Relaxed structures from a DFT study of one Ir atom on free-standing graphene with a single C vacancy

They can include metastable forms and reference structures, such as a clean host or a free molecule. Learned potentials proposed many of the starting structures, and made any amorphous part.

A slab (C71Ir, net moment 3 μB), relaxed in r2SCAN+rVV10:
72
Lattice="14.7285 0 0 -7.3642 12.7552 0 0 0 14" pbc="T T F"
C 7.361 0 6.129
C 7.361 1.416 6.148
C -2.459 5.671 6.128
C -0.004 5.672 6.141
C 2.452 5.671 6.135
C 9.815 5.668 6.144
C -1.232 6.378 6.1
C 1.224 6.378 6.105
C 3.679 6.376 6.131
C 11.042 6.376 6.119
C -3.684 7.791 6.129
C -1.231 7.794 6.068
C 1.223 7.794 6.076
C 3.676 7.791 6.147
C -2.457 8.502 6.1
C -0.004 8.503 6.062
C 2.45 8.501 6.117
C -2.455 9.918 6.14
C -0.004 9.919 6.075
C -1.23 10.628 6.104
C 1.222 10.628 6.116
C -1.228 12.045 6.133
C 1.22 12.045 6.145
C 4.916 -0.001 6.219
C 9.805 -0.001 6.236
C 4.908 1.416 6.233
C 9.813 1.416 6.245
C 6.132 2.125 6.168
C 8.589 2.125 6.173
C 3.679 3.544 6.234
C 6.134 3.542 6.163
C 8.588 3.542 6.164
C 11.042 3.544 6.237
C 4.906 4.25 6.169
C 9.816 4.25 6.169
C 2.456 4.259 6.22
C 7.36 4.251 6.152
C 12.265 4.259 6.22
C 4.906 5.668 6.151
C 7.361 5.668 6.166
C 6.134 6.378 6.176
C 8.587 6.378 6.171
C 6.132 7.792 6.248
C 8.589 7.792 6.24
C 4.901 8.494 6.239
C 9.82 8.494 6.221
C 2.448 9.918 6.16
C 3.677 2.124 6.322
C 11.044 2.124 6.333
C -1.238 3.563 6.342
C 1.231 3.564 6.341
C -0.004 4.263 6.276
C 7.36 8.505 6.337
C -4.898 9.903 6.344
C -3.676 10.623 6.276
C 3.667 10.622 6.299
C -3.664 12.041 6.34
C 4.89 9.902 6.364
C 3.656 12.041 6.362
C 2.465 1.424 6.538
C 12.257 1.424 6.55
C -1.247 2.171 6.602
C 1.24 2.171 6.597
C 7.361 9.904 6.554
C -6.109 10.592 6.605
C 6.102 10.592 6.617
C -4.866 12.746 6.598
C 4.858 12.746 6.615
C -0.003 1.578 6.903
C -6 11.966 6.906
C 5.994 11.966 6.918
Ir 0.001 0.003 7.938
